Relaxed structures: P63/mmc AgAlO2(10-10) on F-43m SiGe(110)

2 cells of AgAlO2(10-10) on 3 of SiGe(110), with [1-210] along [001]; the film is strained by −3.6% and −4.0% in the plane and +2.1% along its normal. The learned potential PET-MAD placed the film on the substrate, for up to three pairs of terminations. DFT then relaxed up to 6 Å on each side of the interface, with the rest of the substrate held and the rest of the film rigid, and the same atoms of each slab alone.

The interface (32 Ag, 32 Al, 36 Ge, 6 H, 64 O and 36 Si atoms), relaxed in r2SCAN+rVV10:
206
Lattice="0 5.5305 0 -11.7319 0 0 0 0 57.6" pbc="T T F"
H -9.77 3.64 6.632
H -5.859 3.64 6.632
H -1.949 3.64 6.632
H -11.718 0.519 6.662
H -7.808 0.519 6.662
H -3.897 0.519 6.662
Si -11.725 1.399 7.869
Si -7.814 1.399 7.869
Si -3.903 1.399 7.869
Ge -9.769 2.748 7.884
Ge -5.858 2.748 7.884
Ge -1.948 2.748 7.884
Ge -11.725 0.002 9.804
Ge -7.814 0.002 9.804
Ge -3.903 0.002 9.804
Si -9.771 4.153 9.803
Si -5.86 4.153 9.803
Si -1.95 4.153 9.803
Si -11.729 1.384 11.757
Si -7.819 1.384 11.757
Si -3.908 1.384 11.757
Ge -9.773 2.767 11.758
Ge -5.862 2.767 11.758
Ge -1.952 2.767 11.758
Ge -7.821 0 13.712
Ge -3.911 0 13.712
Ge 0 0 13.712
Si -9.777 4.148 13.712
Si -5.866 4.148 13.712
Si -1.955 4.148 13.712
Si -7.821 1.383 15.668
Si -3.911 1.383 15.668
Si 0 1.383 15.668
Ge -9.777 2.765 15.668
Ge -5.866 2.765 15.668
Ge -1.955 2.765 15.668
Ge -7.821 0 17.623
Ge -3.911 0 17.623
Ge 0 0 17.623
Si -9.777 4.148 17.623
Si -5.866 4.148 17.623
Si -1.955 4.148 17.623
Si -7.821 1.383 19.578
Si -3.911 1.383 19.578
Si 0 1.383 19.578
Ge -9.777 2.765 19.578
Ge -5.866 2.765 19.578
Ge -1.955 2.765 19.578
Ge -7.821 0 21.534
Ge -3.911 0 21.534
Ge 0 0 21.534
Si -9.777 4.148 21.534
Si -5.866 4.148 21.534
Si -1.955 4.148 21.534
Si -7.821 1.383 23.489
Si -3.911 1.383 23.489
Si 0 1.383 23.489
Ge -9.777 2.765 23.489
Ge -5.866 2.765 23.489
Ge -1.955 2.765 23.489
Ge -11.698 0.004 25.439
Si -5.885 4.163 25.436
Si -1.914 4.166 25.445
Ge -3.894 5.5 25.409
Ge -7.835 0.012 25.482
Si -9.765 4.121 25.472
Si -3.84 1.52 27.246
Ge -5.88 2.704 27.33
Si -11.709 1.363 27.395
Ge -1.86 2.8 27.408
Si -7.847 1.355 27.496
Ge -9.773 2.756 27.451
Ge -3.857 5.348 28.795
Si -5.803 4.14 29.224
Ge -11.728 0.065 29.374
Si -9.911 4.065 29.447
Si -1.918 4.152 29.396
Ge -7.861 5.35 29.381
O -2.179 3.454 30.901
O -7.624 0.444 31.133
Ag -4.905 0.282 31.158
O -2.674 0.607 31.314
Ag -5.248 3.006 31.292
O -7.57 3.22 31.293
Ag -10.832 0.582 31.642
Ag -10.858 3.312 31.567
Al -1.89 1.942 32.215
Al -8.173 1.877 32.27
Al -8.174 4.569 32.307
Al -1.898 4.78 32.268
O -0.991 3.335 33.009
O -9.082 0.476 33.087
O -0.955 0.584 33.093
O -9.115 3.229 33.201
Ag -5.019 4.61 33.74
O -7.064 1.848 33.791
Ag -5.01 1.837 33.762
O -2.959 1.965 33.77
O -7.074 4.638 33.805
O -2.958 4.693 33.787
Al -8.001 0.492 34.705
Al -2.003 0.555 34.682
Al -8.013 3.254 34.712
Al -2.007 3.315 34.679
Ag -10.861 1.903 35.352
Ag -10.862 4.668 35.365
O -1.146 1.932 35.528
O -1.145 4.69 35.526
O -8.848 1.871 35.573
O -8.851 4.653 35.573
Ag -4.987 0.505 36.343
O -2.979 0.53 36.341
O -6.999 3.277 36.346
Ag -4.991 3.272 36.34
O -2.982 3.295 36.348
O -6.992 0.512 36.351
Al -7.921 1.906 37.208
Al -2.055 1.901 37.206
Al -7.921 4.671 37.208
Al -2.055 4.666 37.206
Ag -10.853 0.507 38.044
Ag -10.853 3.273 38.044
O -8.836 0.522 38.053
O -1.139 0.52 38.051
O -8.836 3.287 38.053
O -1.139 3.286 38.051
O -7.005 1.908 38.901
Ag -4.987 1.892 38.908
O -2.97 1.9 38.899
O -7.005 4.674 38.901
Ag -4.987 4.657 38.908
O -2.97 4.665 38.899
Al -7.921 0.523 39.746
Al -2.055 0.518 39.744
Al -7.921 3.289 39.746
Al -2.055 3.284 39.744
Ag -10.853 1.89 40.582
O -8.836 1.905 40.591
O -1.139 1.903 40.589
Ag -10.853 4.655 40.582
O -8.836 4.67 40.591
O -1.139 4.668 40.589
O -7.005 0.526 41.439
Ag -4.987 0.509 41.446
O -2.97 0.518 41.437
O -7.005 3.291 41.439
Ag -4.987 3.275 41.446
O -2.97 3.283 41.437
Al -7.921 1.906 42.284
Al -2.055 1.901 42.282
Al -7.921 4.671 42.284
Al -2.055 4.666 42.282
Ag -10.853 0.507 43.12
O -8.836 0.522 43.129
O -1.139 0.52 43.127
Ag -10.853 3.273 43.12
O -8.836 3.287 43.129
O -1.139 3.286 43.127
O -7.005 1.908 43.977
Ag -4.987 1.892 43.984
O -2.97 1.9 43.975
O -7.005 4.674 43.977
Ag -4.987 4.657 43.984
O -2.97 4.665 43.975
Al -7.921 0.523 44.822
Al -2.055 0.518 44.82
Al -7.921 3.289 44.822
Al -2.055 3.284 44.82
Ag -10.854 1.894 45.682
O -8.832 1.905 45.66
O -1.144 1.901 45.659
Ag -10.854 4.659 45.682
O -8.832 4.67 45.66
O -1.144 4.666 45.659
O -6.996 0.523 46.51
O -2.98 0.518 46.507
O -6.996 3.288 46.51
O -2.98 3.283 46.507
Ag -4.988 0.512 46.554
Ag -4.988 3.277 46.554
Al -7.904 1.905 47.345
Al -2.074 1.9 47.345
Al -7.904 4.67 47.345
Al -2.074 4.666 47.345
O -8.843 0.522 48.143
O -1.135 0.518 48.144
O -8.843 3.287 48.143
O -1.135 3.283 48.144
Ag -10.855 0.508 48.262
Ag -10.855 3.274 48.262
O -7.02 1.904 49.105
Ag -4.989 1.895 49.144
O -2.96 1.901 49.102
O -7.02 4.67 49.105
Ag -4.989 4.66 49.144
O -2.96 4.666 49.102
Al -8.095 0.523 49.848
Al -1.886 0.518 49.847
Al -8.095 3.288 49.848
Al -1.886 3.283 49.847
O -8.787 1.904 50.749
O -1.198 1.9 50.75
O -8.787 4.67 50.749
O -1.198 4.665 50.75
Ag -10.857 1.899 50.964
Ag -10.857 4.665 50.964

The strained slab of P63/mmc AgAlO2(10-10) alone (32 Ag, 32 Al and 64 O atoms), relaxed in r2SCAN+rVV10:
128
Lattice="0 5.5305 0 -11.7319 0 0 0 0 33.6" pbc="T T F"
Ag -4.979 0.529 6.854
Ag -4.979 3.294 6.854
O -7.048 0.532 7.06
O -2.91 0.527 7.059
O -7.048 3.298 7.06
O -2.909 3.293 7.059
Al -7.739 1.915 7.962
Al -2.217 1.91 7.961
Al -7.739 4.68 7.962
Al -2.217 4.675 7.961
Ag -10.844 0.527 8.644
Ag -10.844 3.292 8.644
O -8.819 0.532 8.702
O -1.136 0.527 8.699
O -8.819 3.297 8.702
O -1.136 3.292 8.699
Ag -4.977 1.908 9.542
Ag -4.977 4.673 9.542
O -6.99 1.915 9.656
O -2.964 1.91 9.655
O -6.99 4.681 9.656
O -2.964 4.675 9.656
Al -7.93 0.533 10.465
Al -2.024 0.528 10.463
Al -7.93 3.298 10.465
Al -2.024 3.293 10.463
Ag -10.842 1.907 11.251
O -8.834 1.915 11.297
O -1.118 1.91 11.294
Ag -10.843 4.673 11.251
O -8.835 4.681 11.297
O -1.119 4.675 11.294
O -6.999 0.533 12.147
Ag -4.976 0.525 12.13
O -2.954 0.528 12.146
O -6.999 3.298 12.147
Ag -4.976 3.29 12.13
O -2.953 3.293 12.146
Al -7.909 1.916 12.994
Al -2.043 1.911 12.992
Al -7.909 4.681 12.994
Al -2.043 4.676 12.992
Ag -10.841 0.517 13.83
O -8.825 0.532 13.839
O -1.127 0.53 13.838
Ag -10.841 3.283 13.83
O -8.825 3.297 13.839
O -1.127 3.296 13.838
O -6.993 1.918 14.687
Ag -4.975 1.902 14.694
O -2.958 1.91 14.685
O -6.993 4.684 14.687
Ag -4.975 4.667 14.694
O -2.958 4.676 14.685
Al -7.909 0.533 15.532
Al -2.043 0.529 15.53
Al -7.909 3.299 15.532
Al -2.043 3.294 15.53
Ag -10.841 1.9 16.368
O -8.825 1.915 16.377
O -1.127 1.913 16.375
Ag -10.841 4.665 16.368
O -8.825 4.68 16.377
O -1.127 4.678 16.375
O -6.993 0.536 17.225
Ag -4.975 0.52 17.232
O -2.958 0.528 17.223
O -6.993 3.301 17.225
Ag -4.975 3.285 17.232
O -2.958 3.293 17.223
Al -7.909 1.916 18.07
Al -2.043 1.911 18.068
Al -7.909 4.681 18.07
Al -2.043 4.676 18.068
Ag -10.841 0.517 18.906
O -8.825 0.532 18.915
O -1.127 0.53 18.913
Ag -10.841 3.283 18.906
O -8.825 3.297 18.915
O -1.127 3.296 18.913
O -6.993 1.918 19.763
Ag -4.975 1.902 19.77
O -2.958 1.91 19.761
O -6.993 4.684 19.763
Ag -4.975 4.667 19.77
O -2.958 4.676 19.761
Al -7.909 0.533 20.608
Al -2.043 0.529 20.606
Al -7.909 3.299 20.608
Al -2.043 3.294 20.606
O -8.82 1.915 21.446
O -1.132 1.911 21.445
O -8.82 4.68 21.446
O -1.132 4.676 21.445
Ag -10.842 1.904 21.468
Ag -10.842 4.669 21.468
O -6.984 0.533 22.296
Ag -4.976 0.522 22.34
O -2.969 0.528 22.293
O -6.984 3.298 22.296
Ag -4.976 3.287 22.34
O -2.969 3.293 22.293
Al -7.892 1.915 23.132
Al -2.063 1.91 23.131
Al -7.892 4.681 23.132
Al -2.063 4.676 23.131
O -8.832 0.532 23.929
O -1.124 0.528 23.93
O -8.832 3.297 23.929
O -1.124 3.293 23.93
Ag -10.843 0.519 24.049
Ag -10.843 3.284 24.049
O -7.009 1.915 24.891
Ag -4.978 1.905 24.93
O -2.949 1.911 24.888
O -7.009 4.68 24.891
Ag -4.978 4.67 24.93
O -2.949 4.676 24.888
Al -8.083 0.533 25.634
Al -1.875 0.528 25.634
Al -8.083 3.298 25.634
Al -1.875 3.293 25.634
O -8.775 1.914 26.535
O -1.186 1.91 26.536
O -8.775 4.68 26.535
O -1.186 4.675 26.536
Ag -10.846 1.91 26.75
Ag -10.846 4.675 26.75
